Relaxed structures: InAs/Al0.875Ga0.125As0.125Sb0.875 on InP(001)

Each layer is strained to the substrate's lattice, and an alloy is one quasirandom cell.

Bulk Al0.875Ga0.125As0.125Sb0.875, strained in its (001) plane (14 Al, 2 As, 2 Ga and 14 Sb atoms), relaxed in r2SCAN+rVV10:
32
Lattice="8.3226 0 0 0 8.3226 0 0 0 12.5881" pbc="T T T"
Al 0.009 4.051 0.692
Al 0.098 0.097 0.791
Al 4.16 4.155 0.788
Al 4.05 0.01 0.888
As 2.051 0.031 2.336
Sb 6.26 0.012 2.325
Sb 2.059 4.149 2.342
Sb 6.269 4.148 2.332
Ga 2.081 1.997 3.849
Al 2.066 6.359 3.817
Al 6.239 2.074 3.929
Al 6.252 6.248 3.916
Sb 0.025 2.066 5.47
Sb 4.134 2.062 5.48
Sb 0.027 6.255 5.475
Sb 4.133 6.264 5.488
Al 0.004 -0.001 7.072
Ga 4.158 0.019 7.099
Al 4.143 4.146 7.083
Al 0.018 4.16 7.058
Sb 2.07 0.022 8.674
Sb 6.254 0.023 8.669
Sb 2.065 4.13 8.688
Sb 6.258 4.132 8.682
Al 2.082 6.241 10.226
Al 6.242 6.257 10.247
Al 1.981 2.072 10.326
Al 6.349 2.057 10.343
As 0.019 2.047 11.832
Sb 4.152 2.054 11.824
Sb 0.017 6.262 11.834
Sb 4.145 6.271 11.836

A superlattice of the two layers (21 Al, 27 As, 3 Ga, 24 In and 21 Sb atoms), relaxed in r2SCAN:
96
Lattice="8.3226 0 0 0 8.3226 0 0 0 37.7997" pbc="T T T"
In 4.125 4.179 0.742
In 0.001 0 0.819
In 0.035 4.161 0.771
In 4.158 8.301 0.787
As 6.233 4.167 2.307
As 2.089 4.168 2.375
As 2.089 8.316 2.379
As 6.232 8.319 2.37
In 2.087 2.08 3.947
In 6.235 2.099 3.922
In 6.239 6.225 3.931
In 2.082 6.242 3.96
As 4.168 2.085 5.522
As 8.316 2.085 5.509
As 4.168 6.238 5.526
As 8.314 6.238 5.521
In 4.164 0.001 7.1
In 8.319 0.003 7.094
In 4.161 4.16 7.106
In 8.322 4.158 7.1
As 2.078 0.001 8.68
As 6.243 0.001 8.68
As 2.079 4.16 8.68
As 6.243 4.16 8.68
In 2.081 2.083 10.264
In 6.241 2.081 10.258
In 2.079 6.239 10.262
In 6.243 6.241 10.255
As 4.166 2.086 11.842
As 8.317 2.087 11.84
As 4.166 6.235 11.837
As 8.318 6.236 11.84
In 8.321 0.001 13.407
In 4.179 4.163 13.432
In 8.303 4.161 13.431
In 4.164 8.32 13.408
As 2.079 4.161 14.983
As 6.242 4.163 15.049
As 2.08 8.322 14.976
As 6.243 8.32 14.989
In 2.08 2.079 16.55
In 6.244 2.05 16.6
In 2.077 6.243 16.55
In 6.245 6.273 16.606
As 0.026 2.055 18.181
As 4.137 2.055 18.173
As 0.028 6.264 18.183
As 4.133 6.268 18.173
Al 0.012 4.16 19.481
Al 4.15 4.161 19.462
Al 4.061 0.001 19.561
Al 0.102 8.32 19.573
As 2.087 0.002 21.059
Sb 2.091 4.166 21.079
Sb 6.233 4.169 21.056
Sb 6.237 8.312 21.055
Ga 2.087 1.988 22.553
Al 6.237 2.075 22.628
Al 2.101 6.359 22.563
Al 6.222 6.245 22.664
Sb 0.025 2.066 24.172
Sb 4.138 2.064 24.193
Sb 0.028 6.254 24.184
Sb 4.134 6.266 24.259
Al 0.004 0 25.781
Ga 4.16 0.037 25.835
Al 4.142 4.133 25.817
Al 0.019 4.158 25.768
Sb 2.064 0.026 27.396
Sb 6.261 0.028 27.391
Sb 2.059 4.127 27.41
Sb 6.263 4.13 27.401
Al 2.081 6.242 28.945
Al 1.98 2.072 29.05
Al 6.241 6.257 28.963
Al 6.351 2.061 29.062
As 0.017 2.048 30.548
Sb 4.153 2.057 30.544
Sb 0.015 6.262 30.551
Sb 4.146 6.27 30.557
Al 0.007 4.047 31.992
Al 0.091 0.1 32.092
Al 4.162 4.156 32.102
Al 4.054 0.013 32.195
As 2.045 0.037 33.63
Sb 6.263 0.019 33.638
Sb 2.051 4.147 33.646
Sb 6.278 4.142 33.64
Al 2.046 6.366 35.105
Ga 2.074 1.995 35.16
Al 6.275 6.245 35.219
Al 6.242 2.078 35.254
Sb 4.128 6.264 36.714
Sb 0.028 2.057 36.786
Sb 4.127 2.057 36.776
Sb 0.034 6.267 36.785
